Relaxed structures: P6/mmm YbSi2(11-20) on Fm-3m Ag(110)

2 cells of YbSi2(11-20) on 5 of Ag(110), with [0001] along [001]; the film is strained by +4.3% and −2.6% in the plane and −2.2% along its normal. The learned potential PET-MAD placed the film on the substrate, for up to three pairs of terminations. DFT then relaxed up to 6 Å on each side of the interface, with the rest of the substrate held and the rest of the film rigid, and the same atoms of each slab alone.

The interface (40 Ag, 24 Si and 12 Yb atoms), relaxed in r2SCAN+rVV10:
76
Lattice="0 4.0827 0 -14.4344 0 0 0 0 35.84" pbc="T T F"
Ag -12.99 2.042 6.813
Ag -10.104 2.042 6.813
Ag -7.217 2.042 6.813
Ag -4.33 2.042 6.813
Ag -1.443 2.042 6.813
Ag -14.432 0.001 8.136
Ag -11.545 0.001 8.136
Ag -8.658 0.001 8.136
Ag -5.771 0.001 8.136
Ag -2.884 0.001 8.136
Ag -12.986 2.042 9.636
Ag -10.1 2.042 9.636
Ag -7.213 2.042 9.636
Ag -4.326 2.042 9.636
Ag -1.439 2.042 9.636
Ag -11.547 0.001 11.059
Ag -8.66 0.001 11.059
Ag -5.773 0.001 11.059
Ag -2.886 0.001 11.059
Ag 0.001 0.001 11.059
Ag -13.012 2.043 12.511
Ag -10.109 2.044 12.499
Ag -7.214 2.043 12.499
Ag -4.311 2.043 12.511
Ag -1.444 2.043 12.532
Ag -11.555 0.004 13.931
Ag -5.771 0.003 13.932
Ag -8.663 0.005 13.957
Ag -2.881 0.002 13.975
Ag -0.01 0.003 13.975
Ag -12.881 2.046 15.416
Ag -10.048 2.048 15.353
Ag -7.28 2.047 15.353
Ag -4.447 2.046 15.416
Ag -1.447 2.045 15.492
Ag -14.209 0.004 16.748
Ag -3.121 0.004 16.748
Ag -11.303 0.008 16.792
Ag -6.027 0.008 16.793
Ag -8.665 2.063 17.844
Si -9.915 0.022 18.869
Si -7.417 0.022 18.868
Yb -12.377 2.06 18.962
Yb -4.957 2.06 18.963
Si -2.614 0.024 19.098
Si -0.286 0.023 19.097
Si -11.055 0.019 20.898
Si -6.279 0.022 20.898
Si -13.419 0.022 20.995
Si -3.915 0.019 20.996
Yb -8.668 2.063 20.954
Yb -1.45 2.064 21.025
Si -9.849 0.025 22.912
Si -7.488 0.021 22.911
Si -2.64 0.026 22.936
Si -0.262 0.021 22.935
Yb -12.235 2.063 22.94
Yb -5.1 2.063 22.941
Si -13.483 0.026 24.875
Si -11.068 0.017 24.879
Si -6.266 0.026 24.875
Si -3.851 0.017 24.879
Yb -8.668 2.064 24.881
Yb -1.45 2.064 24.881
Si -9.88 0.027 26.905
Si -7.453 0.025 26.903
Si -2.662 0.027 26.905
Si -0.236 0.025 26.903
Yb -12.277 2.061 26.892
Yb -5.06 2.061 26.892
Si -13.479 0.02 28.928
Si -11.071 0.021 28.932
Si -6.262 0.02 28.928
Si -3.854 0.021 28.932
Yb -8.665 2.061 28.937
Yb -1.448 2.061 28.937

The strained slab of P6/mmm YbSi2(11-20) alone (24 Si and 12 Yb atoms), relaxed in r2SCAN+rVV10:
36
Lattice="0 4.0827 0 -14.4344 0 0 0 0 24" pbc="T T F"
Si -9.895 0.032 7.015
Si -7.439 0.032 7.014
Si -2.677 0.032 7.015
Si -0.222 0.032 7.015
Yb -12.275 2.074 7.155
Yb -5.058 2.074 7.155
Si -13.481 0.033 9.042
Si -11.071 0.032 9.043
Si -6.263 0.033 9.042
Si -3.854 0.032 9.043
Yb -8.668 2.074 9.022
Yb -1.45 2.074 9.022
Si -9.854 0.035 11.036
Si -7.483 0.031 11.034
Si -2.636 0.035 11.036
Si -0.266 0.031 11.034
Yb -12.276 2.074 11.063
Yb -5.059 2.074 11.063
Si -13.484 0.037 12.99
Si -11.069 0.027 12.993
Si -6.267 0.037 12.99
Si -3.851 0.027 12.993
Yb -8.668 2.074 12.996
Yb -1.451 2.074 12.996
Si -9.88 0.037 15.02
Si -7.454 0.035 15.018
Si -2.663 0.037 15.02
Si -0.237 0.035 15.018
Yb -12.278 2.071 15.007
Yb -5.061 2.071 15.007
Si -13.48 0.03 17.043
Si -11.072 0.031 17.047
Si -6.263 0.03 17.043
Si -3.855 0.031 17.047
Yb -8.666 2.072 17.052
Yb -1.449 2.072 17.052
